Relaxed structures: GaTaO4

The amount of Hf in GaTaO4 was varied, by putting it in place of one Ga atom in cells of 48 and 24 atoms. In each cell the atoms and the lattice relaxed.

Hf substituting for Ga in GaTaO4 (P2/c), 12.5% Hf, relaxed in r2SCAN:
{"group": "C2", "cell": {"a": 13.634, "b": 11.183, "c": 9.257, "beta": 132.73}, "sites": [["Ga", "2a", 0, 0.7984, 0], ["Ga", "2b", 0, 0.2955, 0.5], ["Ga", "2b", 0, 0.7925, 0.5], ["Ga", "4c", 0.2464, 0.956, 0.7457], ["Ga", "4c", 0.2491, 0.9571, 0.2495], ["Hf", "2a", 0, 0.289, 0], ["O", "4c", 0.0822, 0.683, 0.2153], ["O", "4c", 0.0827, 0.9313, 0.6954], ["O", "4c", 0.0839, 0.183, 0.7195], ["O", "4c", 0.0846, 0.933, 0.2001], ["O", "4c", 0.0847, 0.6822, 0.7211], ["O", "4c", 0.0855, 0.433, 0.6988], ["O", "4c", 0.0864, 0.4356, 0.2009], ["O", "4c", 0.0901, 0.1794, 0.2325], ["O", "4c", 0.1615, 0.069, 0.0265], ["O", "4c", 0.1645, 0.5672, 0.5274], ["O", "4c", 0.1649, 0.8182, 0.052], ["O", "4c", 0.1655, 0.8162, 0.5505], ["O", "4c", 0.1656, 0.3177, 0.5515], ["O", "4c", 0.1658, 0.0674, 0.532], ["O", "4c", 0.1672, 0.5662, 0.0313], ["O", "4c", 0.1713, 0.3199, 0.0523], ["Ta", "4c", 0.0007, 0.0349, 0.2546], ["Ta", "4c", 0.0013, 0.5377, 0.748], ["Ta", "4c", 0.2439, 0.7136, 0.4874], ["Ta", "4c", 0.2478, 0.7108, 0.0038]]}

Hf substituting for Ga in GaTaO4 (P2/c), 12.5% Hf, relaxed in PBEsol:
{"group": "C2", "cell": {"a": 13.624, "b": 11.186, "c": 9.259, "beta": 132.7}, "sites": [["Ga", "2a", 0, 0.7987, 0], ["Ga", "2b", 0, 0.2959, 0.5], ["Ga", "2b", 0, 0.7926, 0.5], ["Ga", "4c", 0.2464, 0.9559, 0.7454], ["Ga", "4c", 0.2492, 0.9567, 0.2496], ["Hf", "2a", 0, 0.2888, 0], ["O", "4c", 0.0821, 0.6827, 0.2152], ["O", "4c", 0.0824, 0.9314, 0.6953], ["O", "4c", 0.0839, 0.1827, 0.7196], ["O", "4c", 0.0843, 0.9332, 0.1999], ["O", "4c", 0.0851, 0.4331, 0.6987], ["O", "4c", 0.0851, 0.6819, 0.7216], ["O", "4c", 0.0857, 0.4354, 0.2], ["O", "4c", 0.0901, 0.1795, 0.2323], ["O", "4c", 0.1616, 0.0692, 0.0264], ["O", "4c", 0.1644, 0.5675, 0.527], ["O", "4c", 0.1654, 0.8179, 0.0522], ["O", "4c", 0.1657, 0.0678, 0.5316], ["O", "4c", 0.1658, 0.8162, 0.5507], ["O", "4c", 0.1658, 0.3177, 0.5514], ["O", "4c", 0.167, 0.5664, 0.0311], ["O", "4c", 0.1711, 0.3197, 0.052], ["Ta", "4c", 0.0005, 0.0357, 0.2543], ["Ta", "4c", 0.0012, 0.5383, 0.7484], ["Ta", "4c", 0.2439, 0.7128, 0.4875], ["Ta", "4c", 0.2481, 0.7101, 0.0039]]}

Hf substituting for Ga in GaTaO4 (P2/c), 25% Hf, relaxed in r2SCAN:
24
Lattice="-4.6499 0 -5.0817 4.6584 0 -5.0075 4.6542 -5.621 0.0371" pbc="T T T"
Ga 0.017 -0.929 -8.922
Ta 2.335 -3.791 -8.809
O 5.755 -4.998 -7.996
O 1.26 -2.142 -7.983
O 3.371 -3.418 -7.16
O -1.04 -0.678 -7.224
Hf 4.66 -4.702 -6.269
Ta 2.275 -1.825 -6.311
O -3.576 -0.661 -5.536
O 1.274 -3.469 -5.45
O 5.948 -3.418 -5.377
O 1.051 -0.678 -5.388
O 8.246 -4.957 -4.567
O 3.389 -2.174 -4.647
O -1.25 -2.142 -4.629
O 3.564 -4.998 -4.541
Ta 2.33 -3.733 -3.765
Ga -0.006 -0.929 -3.69
O 5.723 -4.957 -2.888
O 1.272 -2.174 -2.883
O 3.386 -3.469 -2.08
O -1.072 -0.661 -2.068
Ga 4.655 -4.724 -1.224
Ta 2.385 -1.825 -1.219

Hf substituting for Ga in GaTaO4 (P2/c), 25% Hf, relaxed in PBEsol:
24
Lattice="-4.6541 0 -5.0793 4.6556 0 -4.9988 4.6549 -5.6223 0.0403" pbc="T T T"
Ga 0.014 -0.928 -8.912
Ta 2.329 -3.785 -8.798
O 5.752 -4.999 -7.982
O 1.257 -2.148 -7.97
O -1.043 -0.676 -7.21
O 3.368 -3.417 -7.15
Hf 4.656 -4.7 -6.259
Ta 2.268 -1.832 -6.299
O -3.576 -0.662 -5.539
O 1.27 -3.467 -5.44
O 5.944 -3.417 -5.368
O 1.045 -0.676 -5.388
O 8.242 -4.958 -4.552
O 3.384 -2.177 -4.64
O -1.255 -2.148 -4.627
O 3.56 -4.999 -4.535
Ta 2.328 -3.729 -3.759
Ga -0.012 -0.928 -3.686
O 5.724 -4.958 -2.885
O 1.272 -2.177 -2.878
O 3.386 -3.467 -2.078
O -1.078 -0.662 -2.06
Ga 4.655 -4.727 -1.22
Ta 2.388 -1.832 -1.22
